Relaxed structures from a DFT study of the reaction NH3(g) → NH2* + H* (dissociative adsorption; NH2 goes to the Al atom and H to the N atom) at two bonded surface atoms (bare Al and bare N) on clean GaN(10-10)

They can include metastable forms and reference structures, such as a clean host or a free molecule. Learned potentials proposed many of the starting structures, and made any amorphous part.

A slab (AlGa47H19N49), relaxed in r2SCAN+rVV10 with the first 48 atoms held:
116
Lattice="12.7076 0 0 0 10.3482 0 0 0 22.5" pbc="T T F"
H 0 4.658 6
H 3.177 4.658 6
H 6.354 4.658 6
H 9.531 4.658 6
H 0 9.832 6
H 3.177 9.832 6
H 6.354 9.832 6
H 9.531 9.832 6
H 0 2.281 6.529
H 3.177 2.281 6.529
H 6.354 2.281 6.529
H 9.531 2.281 6.529
H 0 7.455 6.529
H 3.177 7.455 6.529
H 6.354 7.455 6.529
H 9.531 7.455 6.529
Ga 0 0 7.483
Ga 3.177 0 7.483
Ga 6.354 0 7.483
Ga 9.531 0 7.483
N 0 1.949 7.483
N 3.177 1.949 7.483
N 6.354 1.949 7.483
N 9.531 1.949 7.483
Ga 0 5.174 7.483
Ga 3.177 5.174 7.483
Ga 6.354 5.174 7.483
Ga 9.531 5.174 7.483
N 0 7.123 7.483
N 3.177 7.123 7.483
N 6.354 7.123 7.483
N 9.531 7.123 7.483
Ga 1.589 2.587 8.4
Ga 4.765 2.587 8.4
Ga 7.942 2.587 8.4
Ga 11.119 2.587 8.4
N 1.589 4.536 8.4
N 4.765 4.536 8.4
N 7.942 4.536 8.4
N 11.119 4.536 8.4
Ga 1.589 7.761 8.4
Ga 4.765 7.761 8.4
Ga 7.942 7.761 8.4
Ga 11.119 7.761 8.4
N 1.589 9.71 8.4
N 4.765 9.71 8.4
N 7.942 9.71 8.4
N 11.119 9.71 8.4
N 1.598 1.927 10.225
N 4.765 1.922 10.217
N 7.933 1.927 10.224
N 11.119 1.923 10.219
Ga 1.591 5.13 10.246
Ga 4.765 5.129 10.245
Ga 7.94 5.13 10.246
Ga 11.119 5.132 10.246
N 1.588 7.097 10.22
N 4.765 7.097 10.219
N 7.943 7.097 10.22
N 11.119 7.098 10.222
Ga 1.589 10.313 10.244
Ga 4.765 10.312 10.239
Ga 7.942 10.313 10.244
Ga 11.119 10.307 10.247
Ga 0.004 2.586 11.101
Ga 3.196 2.59 11.132
Ga 6.335 2.59 11.132
Ga 9.527 2.586 11.101
Ga 0.001 7.76 11.105
Ga 3.178 7.751 11.105
Ga 6.353 7.751 11.105
Ga 9.53 7.761 11.105
N 0 4.522 11.163
N 3.177 4.526 11.159
N 6.354 4.527 11.159
N 9.531 4.522 11.163
N 0.002 9.696 11.166
N 3.181 9.69 11.161
N 6.35 9.69 11.161
N 9.529 9.696 11.166
N 0.001 1.904 12.992
N 3.216 1.922 13.006
N 6.315 1.922 13.005
N 9.53 1.904 12.992
N 0.003 7.08 12.998
N 3.183 7.073 13
N 6.348 7.073 13
N 9.528 7.08 12.998
Ga 0.006 5.13 13.086
Ga 3.212 5.105 13.092
Ga 6.319 5.105 13.092
Ga 9.525 5.13 13.087
Ga 0.001 10.307 13.088
Ga 3.17 10.322 13.055
Ga 6.361 10.322 13.054
Ga 9.53 10.307 13.088
Ga 1.604 2.721 13.604
Ga 7.927 2.721 13.605
Ga 11.119 2.729 13.625
Ga 1.595 7.899 13.627
Ga 4.765 7.899 13.63
Ga 7.936 7.9 13.628
Ga 11.119 7.899 13.631
Al 4.765 2.641 13.823
N 4.765 4.432 13.872
N 1.596 4.511 13.886
N 7.935 4.511 13.886
N 11.119 4.519 13.891
N 1.598 9.694 13.897
N 4.765 9.698 13.914
N 7.933 9.694 13.897
N 11.119 9.689 13.897
H 4.765 0.657 15.255
N 4.765 1.667 15.551
H 3.95 1.835 16.133
H 5.581 1.835 16.132

A slab (AlGa47H19N49), relaxed in r2SCAN+rVV10 with the first 48 atoms held:
116
Lattice="12.7076 0 0 0 10.3482 0 0 0 22.5" pbc="T T F"
H 0 4.658 6
H 3.177 4.658 6
H 6.354 4.658 6
H 9.531 4.658 6
H 0 9.832 6
H 3.177 9.832 6
H 6.354 9.832 6
H 9.531 9.832 6
H 0 2.281 6.529
H 3.177 2.281 6.529
H 6.354 2.281 6.529
H 9.531 2.281 6.529
H 0 7.455 6.529
H 3.177 7.455 6.529
H 6.354 7.455 6.529
H 9.531 7.455 6.529
Ga 0 0 7.483
Ga 3.177 0 7.483
Ga 6.354 0 7.483
Ga 9.531 0 7.483
N 0 1.949 7.483
N 3.177 1.949 7.483
N 6.354 1.949 7.483
N 9.531 1.949 7.483
Ga 0 5.174 7.483
Ga 3.177 5.174 7.483
Ga 6.354 5.174 7.483
Ga 9.531 5.174 7.483
N 0 7.123 7.483
N 3.177 7.123 7.483
N 6.354 7.123 7.483
N 9.531 7.123 7.483
Ga 1.589 2.587 8.4
Ga 4.765 2.587 8.4
Ga 7.942 2.587 8.4
Ga 11.119 2.587 8.4
N 1.589 4.536 8.4
N 4.765 4.536 8.4
N 7.942 4.536 8.4
N 11.119 4.536 8.4
Ga 1.589 7.761 8.4
Ga 4.765 7.761 8.4
Ga 7.942 7.761 8.4
Ga 11.119 7.761 8.4
N 1.589 9.71 8.4
N 4.765 9.71 8.4
N 7.942 9.71 8.4
N 11.119 9.71 8.4
N 1.597 1.927 10.224
N 4.765 1.921 10.217
N 7.934 1.927 10.224
N 11.119 1.923 10.219
Ga 1.591 5.13 10.246
Ga 4.765 5.129 10.245
Ga 7.94 5.13 10.246
Ga 11.119 5.132 10.246
N 1.588 7.097 10.22
N 4.766 7.096 10.219
N 7.943 7.097 10.22
N 11.119 7.098 10.222
Ga 1.589 10.312 10.244
Ga 4.765 10.31 10.24
Ga 7.942 10.312 10.244
Ga 11.119 10.307 10.247
Ga 0.003 2.586 11.1
Ga 3.194 2.589 11.129
Ga 6.337 2.589 11.129
Ga 9.527 2.586 11.101
Ga 0.001 7.761 11.105
Ga 3.178 7.752 11.106
Ga 6.353 7.752 11.106
Ga 9.53 7.761 11.105
N 0 4.523 11.164
N 3.177 4.525 11.159
N 6.354 4.525 11.159
N 9.531 4.523 11.164
N 0.002 9.696 11.167
N 3.179 9.691 11.16
N 6.352 9.691 11.16
N 9.529 9.696 11.167
N 0 1.904 12.992
N 3.213 1.92 13.004
N 6.317 1.92 13.004
N 9.53 1.905 12.993
N 0.004 7.082 12.999
N 3.182 7.071 13
N 6.349 7.071 12.999
N 9.527 7.081 12.999
Ga 0.006 5.132 13.087
Ga 3.212 5.105 13.092
Ga 6.319 5.105 13.092
Ga 9.524 5.131 13.087
Ga 0.002 10.307 13.089
Ga 3.176 10.319 13.059
Ga 6.355 10.319 13.058
Ga 9.529 10.308 13.089
Ga 1.603 2.723 13.603
Ga 7.927 2.723 13.604
Ga 11.119 2.73 13.625
Ga 1.597 7.901 13.629
Ga 4.766 7.905 13.625
Ga 7.934 7.901 13.628
Ga 11.119 7.9 13.631
Al 4.765 2.634 13.805
N 4.765 4.426 13.873
N 1.596 4.512 13.887
N 7.934 4.512 13.888
N 11.119 4.52 13.892
N 1.599 9.696 13.902
N 4.766 9.7 13.907
N 7.932 9.696 13.901
N 11.119 9.691 13.898
N 4.761 1.801 15.628
H 5.545 1.159 15.734
H 3.942 1.21 15.757
H 4.791 2.495 16.369

A slab (AlGa47H19N49), relaxed in r2SCAN+rVV10 with the first 48 atoms held:
116
Lattice="12.7076 0 0 0 10.3482 0 0 0 22.5" pbc="T T F"
H 0 4.658 6
H 3.177 4.658 6
H 6.354 4.658 6
H 9.531 4.658 6
H 0 9.832 6
H 3.177 9.832 6
H 6.354 9.832 6
H 9.531 9.832 6
H 0 2.281 6.529
H 3.177 2.281 6.529
H 6.354 2.281 6.529
H 9.531 2.281 6.529
H 0 7.455 6.529
H 3.177 7.455 6.529
H 6.354 7.455 6.529
H 9.531 7.455 6.529
Ga 0 0 7.483
Ga 3.177 0 7.483
Ga 6.354 0 7.483
Ga 9.531 0 7.483
N 0 1.949 7.483
N 3.177 1.949 7.483
N 6.354 1.949 7.483
N 9.531 1.949 7.483
Ga 0 5.174 7.483
Ga 3.177 5.174 7.483
Ga 6.354 5.174 7.483
Ga 9.531 5.174 7.483
N 0 7.123 7.483
N 3.177 7.123 7.483
N 6.354 7.123 7.483
N 9.531 7.123 7.483
Ga 1.589 2.587 8.4
Ga 4.765 2.587 8.4
Ga 7.942 2.587 8.4
Ga 11.119 2.587 8.4
N 1.589 4.536 8.4
N 4.765 4.536 8.4
N 7.942 4.536 8.4
N 11.119 4.536 8.4
Ga 1.589 7.761 8.4
Ga 4.765 7.761 8.4
Ga 7.942 7.761 8.4
Ga 11.119 7.761 8.4
N 1.589 9.71 8.4
N 4.765 9.71 8.4
N 7.942 9.71 8.4
N 11.119 9.71 8.4
N 1.59 1.924 10.223
N 4.765 1.921 10.219
N 7.941 1.921 10.22
N 11.12 1.922 10.221
Ga 1.588 5.134 10.246
Ga 4.766 5.139 10.243
Ga 7.943 5.139 10.239
Ga 11.119 5.139 10.244
N 1.589 7.098 10.219
N 4.773 7.101 10.222
N 7.942 7.098 10.219
N 11.112 7.101 10.222
Ga 1.589 10.306 10.246
Ga 4.769 10.302 10.246
Ga 7.942 10.302 10.246
Ga 11.116 10.303 10.247
Ga 0 2.587 11.105
Ga 3.179 2.589 11.104
Ga 6.353 2.582 11.103
Ga 9.53 2.58 11.103
Ga 3.181 7.757 11.103
Ga 6.369 7.759 11.134
Ga 9.515 7.762 11.131
Ga 12.705 7.759 11.101
N 3.178 4.524 11.162
N 6.358 4.518 11.156
N 9.527 4.517 11.16
N 12.705 4.522 11.166
N 0 9.696 11.163
N 3.177 9.696 11.164
N 6.355 9.698 11.165
N 9.529 9.699 11.164
N 0.002 1.906 12.998
N 3.208 1.918 13.008
N 6.328 1.917 13.007
N 9.524 1.905 12.997
N 0.005 7.078 12.992
N 3.178 7.072 12.996
N 6.358 7.08 12.998
N 9.52 7.085 12.994
Ga 0.001 5.133 13.089
Ga 3.192 5.122 13.093
Ga 6.332 5.131 13.062
Ga 9.536 5.142 13.057
Ga 3.18 10.311 13.082
Ga 6.379 10.296 13.087
Ga 9.506 10.291 13.091
Ga 12.703 10.305 13.086
Ga 1.598 2.723 13.626
Al 4.769 2.695 13.602
Ga 7.932 2.72 13.627
Ga 11.116 2.726 13.628
Ga 1.592 7.903 13.624
Ga 4.771 7.904 13.609
Ga 11.114 7.898 13.607
Ga 7.939 7.846 13.848
N 4.772 4.441 13.863
N 1.592 4.513 13.893
N 7.939 4.521 13.909
N 11.112 4.519 13.898
N 1.59 9.694 13.89
N 4.77 9.694 13.891
N 7.94 9.691 13.919
N 11.114 9.688 13.888
H 7.943 5.803 15.276
N 7.944 6.8 15.606
H 7.127 6.965 16.184
H 8.764 6.964 16.181
